Relaxed surfaces of RaTe3O9 (P21/m)

Miller indices refer to the conventional cell with roughly a = 8.5 Å, b = 7.3 Å, c = 7.2 Å, beta = 110.0°. A slab's termination, or an adsorbate's site, needn't be the most stable one. Unless it was free, the lattice is the bulk crystal's, which may come from another functional.

A (001) slab (36 O, 4 Ra and 12 Te atoms), relaxed in r2SCAN:
52
Lattice="7.3516 0 0 0 8.4625 0 0 0 28.5556" pbc="T T F"
O 5.514 4.36 7.915
Ra 1.838 4.358 8.532
O 3.933 2.835 9.565
O 7.094 2.835 9.565
Te 5.514 4.304 9.705
O 3.943 5.775 9.671
O 7.085 5.775 9.671
O 4.022 0.044 9.829
O 7.006 0.044 9.829
O 1.838 1.668 10.343
O 1.838 6.906 10.444
Te 3.68 1.586 10.965
Te 7.348 1.586 10.965
Te 3.68 7.033 11.062
Te 7.347 7.033 11.062
O 5.514 1.724 11.535
O 5.514 6.913 11.675
O 0.358 0.105 12.227
O 3.318 0.105 12.227
Te 1.838 4.37 12.273
O 0.339 2.783 12.392
O 3.336 2.783 12.392
O 0.322 5.807 12.482
O 3.354 5.807 12.482
Ra 5.514 4.293 13.943
O 1.838 4.166 14.064
O 5.514 1.518 14.492
Ra 1.838 1.391 14.613
O 3.997 8.339 16.074
O 7.03 8.339 16.074
O 4.015 2.901 16.164
O 7.012 2.901 16.164
Te 5.514 1.314 16.283
O 4.033 5.579 16.329
O 6.994 5.579 16.329
O 1.838 7.234 16.881
O 1.838 3.961 17.02
Te 0.004 7.114 17.494
Te 3.672 7.114 17.494
Te 0.004 4.098 17.59
Te 3.672 4.098 17.59
O 5.514 7.24 18.111
O 5.514 4.017 18.213
O 0.346 5.64 18.727
O 3.33 5.64 18.727
Te 1.838 1.38 18.85
O 0.267 8.372 18.885
O 3.409 8.372 18.885
O 0.258 2.849 18.99
O 3.418 2.849 18.99
Ra 5.514 1.326 20.024
O 1.838 1.324 20.641

A (001) slab (36 O, 4 Ra and 12 Te atoms), relaxed in r2SCAN:
52
Lattice="7.3516 0 0 0 8.4625 0 0 0 29.7296" pbc="T T F"
O 5.514 4.543 8.527
Ra 5.514 7.172 8.485
O 4.047 2.732 10.025
O 6.98 2.732 10.025
Te 5.514 4.137 10.301
O 4.049 5.872 10.31
O 6.978 5.872 10.31
O 4.014 0.008 10.402
O 7.014 0.008 10.402
O 1.838 1.612 10.886
O 1.838 6.949 11.153
Te 0.001 1.594 11.493
Te 3.675 1.594 11.493
Te 0.001 7.02 11.742
Te 3.675 7.02 11.742
O 5.514 1.671 12.09
O 5.514 7.026 12.377
O 0.351 0.155 12.803
O 3.325 0.155 12.803
Te 1.838 4.369 12.82
O 0.315 2.823 12.885
O 3.361 2.823 12.885
O 0.304 5.801 13.148
O 3.371 5.801 13.148
O 1.838 4.092 14.608
Ra 5.514 4.291 14.566
O 5.514 1.592 15.122
Ra 1.838 1.394 15.163
O 3.98 8.346 16.582
O 7.047 8.346 16.582
O 3.991 2.861 16.845
O 7.037 2.861 16.845
Te 5.514 1.315 16.91
O 4.027 5.53 16.926
O 7 5.53 16.926
O 1.838 7.121 17.352
O 1.838 4.013 17.64
Te 3.677 7.127 17.988
Te 7.351 7.127 17.988
Te 3.677 4.09 18.236
Te 7.351 4.09 18.236
O 5.514 7.198 18.576
O 5.514 4.072 18.844
O 0.338 5.676 19.327
O 3.338 5.676 19.327
Te 1.838 1.548 19.429
O 0.373 8.275 19.42
O 3.303 8.275 19.42
O 0.371 2.953 19.705
O 3.305 2.953 19.705
O 1.838 1.141 21.202
Ra 1.838 6.975 21.245

A (100) slab (36 O, 4 Ra and 12 Te atoms), relaxed in r2SCAN:
52
Lattice="7.1712 0 0 0 7.3516 0 0 0 33.5605" pbc="T T F"
O 5.141 5.514 8.357
Te 6.914 5.514 8.636
O 6.865 4.07 9.892
O 6.865 6.957 9.892
O 2.396 0.288 10.825
O 2.396 3.388 10.825
Ra 4.068 5.514 11.067
O 0.052 1.838 11.234
Te 0.742 0.055 11.509
Te 0.742 3.621 11.509
O 1.213 5.514 11.725
O 6.161 3.999 12.397
O 6.161 7.028 12.397
O 1.155 0.381 13.422
O 1.155 3.295 13.422
O 5.97 1.838 14.128
Te 6.601 0.005 14.266
Te 6.601 3.671 14.266
O 7.08 5.514 14.595
O 4.797 4.006 14.791
O 4.797 7.022 14.791
Ra 2.824 1.838 15.615
O 2.713 5.514 15.672
O 0.216 0.322 15.956
O 0.216 3.354 15.956
Te 4.44 5.514 16.21
Te 6.624 1.838 17.35
O 3.676 3.998 17.605
O 3.676 7.029 17.605
O 1.179 1.838 17.889
Ra 1.069 5.514 17.945
O 6.267 0.33 18.769
O 6.267 3.346 18.769
O 3.984 1.838 18.965
Te 4.462 3.68 19.294
Te 4.462 7.347 19.294
O 5.094 5.514 19.432
O 2.737 4.057 20.139
O 2.737 6.971 20.139
O 4.903 0.323 21.163
O 4.903 3.352 21.163
O 2.68 1.838 21.836
Te 3.151 3.731 22.051
Te 3.151 7.297 22.051
O 3.841 5.514 22.326
Ra 6.996 1.838 22.493
O 1.497 3.963 22.735
O 1.497 7.064 22.735
O 4.198 0.395 23.669
O 4.198 3.281 23.669
Te 4.15 1.838 24.925
O 5.923 1.838 25.204

A (101) slab (54 O, 6 Ra and 18 Te atoms), relaxed in r2SCAN:
78
Lattice="7.3516 0 0 0 13.0407 0 0 0 29.5354" pbc="T T F"
O 4.042 10.919 8.177
O 6.986 10.919 8.177
Te 1.838 9.178 9.299
O 1.838 11.719 9.393
O 4.051 0.496 9.479
O 6.976 0.496 9.479
Te 3.754 11.602 9.802
Te 7.273 11.602 9.802
O 1.838 7.447 9.916
O 5.514 5.324 10.074
Ra 1.838 4.908 10.35
O 0.431 9.768 10.528
O 3.245 9.768 10.528
O 3.984 3.07 10.631
O 7.043 3.07 10.631
O 5.514 11.222 10.606
O 1.838 1.698 10.72
Te 3.683 1.247 11.204
Te 7.344 1.247 11.204
Ra 5.514 8.117 11.202
Te 5.514 4.179 11.484
O 0.344 12.406 11.598
O 3.332 12.406 11.598
O 5.514 1.168 11.817
O 3.995 5.67 12.215
O 7.032 5.67 12.215
O 0.354 1.628 13.036
O 3.321 1.628 13.036
O 1.838 6.181 13.48
Te 1.838 3.005 13.69
O 4.033 7.871 13.72
O 6.995 7.871 13.72
Te 0.002 5.946 14.052
Te 3.674 5.946 14.052
Ra 1.838 12.356 14.258
O 5.514 12.609 14.362
O 0.303 4.181 14.636
O 3.373 4.181 14.636
O 5.514 5.601 14.565
O 3.978 10.408 14.9
O 7.049 10.408 14.9
O 1.838 8.988 14.97
O 1.838 1.98 15.173
Ra 5.514 2.233 15.278
Te 3.678 8.643 15.484
Te 7.35 8.643 15.484
O 0.357 6.718 15.816
O 3.319 6.718 15.816
Te 5.514 11.584 15.845
O 5.514 8.408 16.055
O 4.03 12.961 16.499
O 6.997 12.961 16.499
O 0.32 8.919 17.32
O 3.356 8.919 17.32
O 1.838 0.38 17.718
O 4.02 2.183 17.937
O 7.007 2.183 17.937
Te 1.838 10.41 18.051
Te 0.007 0.302 18.332
Te 3.669 0.302 18.332
Ra 1.838 6.471 18.333
O 5.514 12.891 18.815
O 1.838 3.367 18.929
O 0.309 11.519 18.905
O 3.367 11.519 18.905
O 4.106 4.821 19.007
O 6.921 4.821 19.007
Ra 5.514 9.681 19.186
O 1.838 9.265 19.461
O 5.514 7.142 19.619
Te 0.079 2.987 19.734
Te 3.597 2.987 19.734
O 0.375 1.052 20.056
O 3.301 1.052 20.056
O 5.514 2.87 20.143
Te 5.514 5.411 20.236
O 0.366 3.67 21.358
O 3.31 3.67 21.358

A (001) slab (54 O, 6 Ra and 18 Te atoms), relaxed in r2SCAN with the first 30 atoms held:
78
Lattice="7.3516 0 0 0 8.4625 0 0 0 35.1668" pbc="T T F"
O 1.838 4.07 13.984
Ra 5.514 4.302 13.984
Ra 1.838 1.383 14.571
O 5.514 1.614 14.571
O 3.977 8.432 16.116
O 7.05 8.432 16.116
O 4.015 2.973 16.257
O 7.013 2.973 16.257
Te 5.514 1.389 16.355
O 4.02 5.639 16.394
O 7.008 5.639 16.394
O 1.838 7.244 16.9
O 1.838 4.064 17.11
Te 0.001 7.193 17.509
Te 3.675 7.193 17.509
Te 3.677 4.175 17.658
Te 7.351 4.175 17.658
O 5.514 7.304 18.056
O 5.514 4.124 18.267
Te 1.838 1.517 18.812
O 0.344 5.73 18.773
O 3.332 5.73 18.773
O 0.339 8.396 18.909
O 3.337 8.396 18.909
O 0.302 2.937 19.051
O 3.374 2.937 19.051
O 1.838 1.292 20.596
Ra 5.514 1.523 20.595
Ra 1.838 7.067 21.183
O 5.514 7.298 21.182
O 5.514 4.292 7.865
Ra 1.838 4.28 8.477
O 3.935 2.755 9.508
O 7.093 2.755 9.508
O 3.941 5.697 9.626
O 7.087 5.697 9.626
Te 5.514 4.225 9.656
O 4.02 8.429 9.779
O 7.007 8.429 9.779
O 1.838 1.591 10.291
O 1.838 6.834 10.399
Te 3.681 1.511 10.912
Te 7.346 1.511 10.912
Te 3.68 6.958 11.015
Te 7.348 6.958 11.015
O 5.514 1.638 11.485
O 5.514 6.84 11.631
O 0.356 0.032 12.179
O 3.32 0.032 12.179
Te 1.838 4.291 12.197
O 0.336 2.717 12.33
O 3.34 2.717 12.33
O 0.327 5.73 12.433
O 3.349 5.73 12.433
O 4.003 5.639 22.734
O 7.025 5.639 22.734
O 4.012 0.189 22.837
O 7.016 0.189 22.837
O 4.032 2.874 22.988
O 6.996 2.874 22.988
Te 5.514 7.077 22.97
O 1.838 4.528 23.535
O 1.838 1.268 23.681
Te 0.004 4.411 24.152
Te 3.672 4.411 24.152
Te 0.005 1.395 24.255
Te 3.67 1.395 24.255
O 5.514 4.535 24.768
O 5.514 1.315 24.875
O 0.344 2.939 25.388
O 3.332 2.939 25.388
O 0.265 5.671 25.541
O 3.411 5.671 25.541
Te 1.838 7.144 25.511
O 0.259 0.151 25.658
O 3.417 0.151 25.658
Ra 5.514 7.089 26.69
O 1.838 7.076 27.302
